Relaxed structures: Pm-3m AuZn(100) on I4/mmm Ba4As2O(001)

5 cells of AuZn(100) on 2 of Ba4As2O(001), with [02-1] along [1-10]; the film is strained by +3.5% and +3.5% in the plane and −6.1% along its normal. The learned potential PET-MAD placed the film on the substrate, for up to three pairs of terminations. DFT then relaxed up to 6 Å on each side of the interface, with the rest of the substrate held and the rest of the film rigid, and the same atoms of each slab alone.

The interface (12 As, 20 Au, 24 Ba, 6 O and 20 Zn atoms), relaxed in r2SCAN+rVV10:
82
Lattice="5.1361 5.1361 0 -5.1361 5.1361 0 0 0 50.4" pbc="T T F"
Ba 0.001 0.014 7.296
Ba 0.001 5.15 7.296
As 2.565 2.566 8.029
As 2.565 7.702 8.029
O 0.003 0.004 9.86
O 0.003 5.14 9.86
Ba -0.003 2.574 10.276
Ba -2.571 5.139 10.272
Ba 2.565 5.139 10.272
Ba -0.003 7.71 10.276
As -2.568 2.568 12.766
As 2.568 2.568 12.766
Ba 0 0 13.445
Ba 0 5.136 13.445
Ba -2.568 2.568 16.026
Ba 2.568 2.568 16.026
As 0 0 16.705
As 0 5.136 16.705
O -2.568 2.568 19.046
Ba 0 2.568 19.046
O 2.568 2.568 19.046
Ba -2.568 5.136 19.046
Ba 2.568 5.136 19.046
Ba 0 7.704 19.046
As 0 0 21.387
As 0 5.136 21.387
Ba -2.568 2.568 22.066
Ba 2.568 2.568 22.066
Ba 0 0 24.647
Ba 0 5.136 24.647
As -2.568 2.568 25.326
As 2.568 2.568 25.326
O -0.002 0.014 27.378
O -0.005 5.15 27.417
Ba -0.058 2.573 27.576
Ba 2.568 5.071 27.588
Ba 0.047 7.715 27.626
Ba -2.576 5.171 27.716
As 2.556 7.671 29.949
As 2.545 2.61 29.955
Ba -0.191 0.212 30.835
Ba 0.166 5.197 30.757
Au -2.561 6.561 32.234
Au 2.574 7.56 32.509
Au 2.457 4.42 33.05
Au -0.227 8.082 33.124
Au 0.222 2.728 33.4
Zn -1.385 4.662 33.629
Zn -3.873 4.975 33.992
Zn 1.016 6.23 34.324
Zn 3.836 5.975 34.502
Zn -2.319 7.496 34.679
Au -2.511 2.994 35.4
Au -0.287 8.916 35.937
Au 0.764 1.484 36.019
Au 1.715 4.432 36.039
Au -1.036 5.641 35.993
Zn 0.977 6.818 37.19
Zn -0.445 3.445 37.253
Zn -3.239 4.593 37.341
Zn 3.691 5.781 37.264
Zn -2.23 7.633 37.403
Au 0.789 1.511 38.881
Au -2.293 2.538 38.881
Au 1.816 4.593 38.881
Au -1.266 5.62 38.881
Au -0.238 8.702 38.881
Zn -0.237 3.567 40.278
Zn -3.318 4.594 40.278
Zn 3.872 5.621 40.278
Zn 0.791 6.648 40.278
Zn -2.291 7.676 40.278
Au 0.79 1.509 41.878
Au -2.292 2.536 41.878
Au 1.817 4.591 41.878
Au -1.265 5.618 41.878
Au -0.238 8.699 41.878
Zn -0.238 3.565 43.062
Zn -3.32 4.592 43.062
Zn 3.871 5.619 43.062
Zn 0.789 6.647 43.062
Zn -2.293 7.674 43.062

The strained slab of Pm-3m AuZn(100) alone (20 Au and 20 Zn atoms), relaxed in r2SCAN+rVV10:
40
Lattice="5.1361 5.1361 0 -5.1361 5.1361 0 0 0 24" pbc="T T F"
Au -0.421 9.033 6.909
Au 0.73 1.381 7.021
Au 2.102 5.056 6.986
Au -1.639 5.516 7.037
Au -2.062 2.61 7.173
Zn 0.541 6.812 8.012
Zn 0.058 3.787 8.098
Zn -2.38 7.796 8.136
Zn -3.467 4.471 8.507
Zn 3.942 5.715 8.68
Au 0.883 1.664 9.923
Au 1.813 4.546 9.942
Au -1.278 5.664 9.88
Au -0.328 8.525 9.896
Au -2.422 2.523 10.032
Zn -0.319 3.613 11.309
Zn -3.388 4.644 11.313
Zn 3.911 5.609 11.336
Zn 0.739 6.568 11.385
Zn -2.295 7.673 11.44
Au 0.76 1.514 12.913
Au -2.322 2.541 12.913
Au 1.787 4.595 12.913
Au -1.295 5.622 12.913
Au -0.267 8.704 12.913
Zn -0.266 3.569 14.31
Zn -3.347 4.596 14.31
Zn 3.843 5.624 14.31
Zn 0.762 6.651 14.31
Zn -2.32 7.678 14.31
Au 0.76 1.511 15.91
Au -2.321 2.539 15.91
Au 1.788 4.593 15.91
Au -1.294 5.62 15.91
Au -0.267 8.702 15.91
Zn -0.267 3.567 17.094
Zn -3.349 4.595 17.094
Zn 3.842 5.622 17.094
Zn 0.76 6.649 17.094
Zn -2.322 7.676 17.094

The interface (12 As, 20 Au, 24 Ba, 6 O and 20 Zn atoms), relaxed in r2SCAN+rVV10:
82
Lattice="5.1361 5.1361 0 -5.1361 5.1361 0 0 0 50.4" pbc="T T F"
Ba 0.001 0.014 7.193
Ba 0.001 5.15 7.193
As 2.565 2.566 7.925
As 2.565 7.702 7.925
O 0.003 0.004 9.757
O 0.003 5.14 9.757
Ba -0.003 2.574 10.172
Ba -2.571 5.139 10.168
Ba 2.565 5.139 10.168
Ba -0.003 7.71 10.172
As -2.568 2.568 12.662
As 2.568 2.568 12.662
Ba 0 0 13.341
Ba 0 5.136 13.341
Ba -2.568 2.568 15.922
Ba 2.568 2.568 15.922
As 0 0 16.601
As 0 5.136 16.601
O -2.568 2.568 18.942
Ba 0 2.568 18.942
O 2.568 2.568 18.942
Ba -2.568 5.136 18.942
Ba 2.568 5.136 18.942
Ba 0 7.704 18.942
As 0 0 21.283
As 0 5.136 21.283
Ba -2.568 2.568 21.962
Ba 2.568 2.568 21.962
Ba 0 0 24.543
Ba 0 5.136 24.543
As -2.568 2.568 25.222
As 2.568 2.568 25.222
O -0.003 0.006 27.292
O -0.011 5.14 27.258
Ba 0.005 2.572 27.494
Ba 2.561 5.128 27.483
Ba 0.022 7.701 27.512
Ba -2.568 5.112 27.568
As -2.523 7.726 29.776
As 2.585 7.63 29.887
Ba 4.917 5.235 30.718
Ba 0.022 5.191 30.843
Zn -2.71 7.266 32.096
Zn -2.506 2.759 32.347
Zn 0.197 8.227 33.243
Au -0.005 2.433 33.279
Au -3.289 5.066 33.349
Zn 1.935 4.075 33.576
Zn -0.815 4.739 33.956
Au 4.213 5.192 34.354
Au 1.505 6.398 34.383
Au -1.743 7.221 34.572
Zn -1.66 2.659 35.464
Zn 1.18 1.261 35.651
Zn 0.479 8.571 35.868
Zn 2.386 4.418 36.121
Zn -0.421 5.552 36.24
Au 0.311 3.226 37.233
Au -2.665 4.513 37.293
Au 4.569 5.489 37.404
Au 1.667 6.669 37.377
Au -1.633 7.574 37.44
Zn -1.596 2.436 38.89
Zn 2.513 4.491 38.89
Zn -0.569 5.518 38.89
Zn -3.65 6.545 38.89
Zn 0.459 8.6 38.89
Au 0.458 3.462 40.326
Au -2.624 4.489 40.326
Au 4.567 5.516 40.326
Au 1.485 6.543 40.326
Au -1.596 7.571 40.326
Zn -1.598 2.431 41.956
Zn 2.511 4.486 41.956
Zn -0.571 5.513 41.956
Zn -3.652 6.54 41.956
Zn 0.456 8.595 41.956
Au 0.455 3.455 43.241
Au -2.627 4.482 43.241
Au 4.564 5.51 43.241
Au 1.482 6.537 43.241
Au -1.599 7.564 43.241

The strained slab of Pm-3m AuZn(100) alone (20 Au and 20 Zn atoms), relaxed in r2SCAN+rVV10:
40
Lattice="5.1361 5.1361 0 -5.1361 5.1361 0 0 0 24" pbc="T T F"
Zn 0.521 5.876 6.644
Zn 2.56 4.469 7.221
Au -1.775 4.933 7.345
Zn 1.226 8.782 7.437
Zn 1.622 1.629 7.492
Zn -1.519 2.391 7.457
Au -1.06 7.631 7.866
Au 4.721 5.386 8.474
Au 0.462 3.647 8.638
Au 1.681 6.516 8.892
Zn -0.882 5.618 9.77
Zn 2.673 4.253 9.979
Zn 1.431 1.433 10.104
Zn 0.406 8.529 10.089
Zn -1.483 2.461 10.191
Au -2.647 4.485 11.501
Au 0.481 3.529 11.605
Au 4.537 5.444 11.592
Au -1.616 7.455 11.564
Au 1.424 6.496 11.674
Zn -1.617 2.396 13.086
Zn 2.492 4.45 13.086
Zn -0.59 5.478 13.086
Zn -3.671 6.505 13.086
Zn 0.438 8.559 13.086
Au 0.437 3.421 14.521
Au -2.644 4.449 14.521
Au 4.546 5.476 14.521
Au 1.464 6.503 14.521
Au -1.617 7.53 14.521
Zn -1.619 2.391 16.152
Zn 2.49 4.445 16.152
Zn -0.592 5.473 16.152
Zn -3.673 6.5 16.152
Zn 0.436 8.554 16.152
Au 0.434 3.415 17.437
Au -2.647 4.442 17.437
Au 4.543 5.469 17.437
Au 1.462 6.497 17.437
Au -1.62 7.524 17.437
